Relaxed structures: AlOCl on MoO3

In the stack, the two sheets are strained by up to about 3% to share a cell.

The stack (Al10Cl10Mo8O34), relaxed in r2SCAN+rVV10:
62
Lattice="7.2853 0 0 0.4384 7.7919 0 0 0 28.2709" pbc="T T F"
O 2.739 0.135 6.999
O 6.381 0.135 6.999
O 2.958 4.031 6.999
O 6.601 4.031 6.999
Mo 2.74 0.291 8.662
Mo 6.384 0.291 8.662
Mo 2.959 4.187 8.662
Mo 6.603 4.187 8.662
O 2.839 2.026 8.893
O 6.482 2.026 8.893
O 3.058 5.922 8.894
O 6.701 5.922 8.893
O 1.134 3.881 9.219
O 4.777 3.881 9.219
O 1.353 7.777 9.219
O 4.996 7.777 9.22
O 2.726 0.016 11.062
O 6.371 0.016 11.062
O 2.945 3.912 11.062
O 6.59 3.912 11.061
O 1.022 1.87 11.39
O 4.664 1.869 11.387
O 1.241 5.767 11.39
O 4.883 5.766 11.389
Mo 1.121 3.606 11.623
Mo 4.764 3.605 11.615
Mo 1.341 7.502 11.623
Mo 4.983 7.502 11.618
O 1.127 3.76 13.287
O 4.775 3.759 13.278
O 1.341 7.658 13.288
O 4.98 7.662 13.281
Cl 2.539 0.949 16.278
Cl 6.995 2.507 16.278
Cl 4.166 4.068 16.292
Cl 1.344 5.624 16.28
Cl 5.808 7.179 16.288
Al 3.953 0.17 17.931
Al 1.126 1.728 17.93
Al 5.584 3.287 17.932
Al 2.758 4.845 17.932
Al 7.218 6.403 17.931
O 0.311 0.17 18.394
O 4.77 1.728 18.393
O 1.943 3.286 18.393
O 6.403 4.844 18.394
O 3.576 6.403 18.394
O 2.541 0.949 19.157
O 6.999 2.507 19.157
O 4.173 4.065 19.162
O 1.347 5.624 19.158
O 5.805 7.182 19.16
Al 6.183 0.949 19.621
Al 3.356 2.508 19.621
Al 0.529 4.066 19.62
Al 4.989 5.624 19.621
Al 2.162 7.183 19.62
Cl 0.31 0.17 21.269
Cl 4.768 1.728 21.269
Cl 1.941 3.286 21.269
Cl 6.401 4.845 21.269
Cl 3.574 6.403 21.269
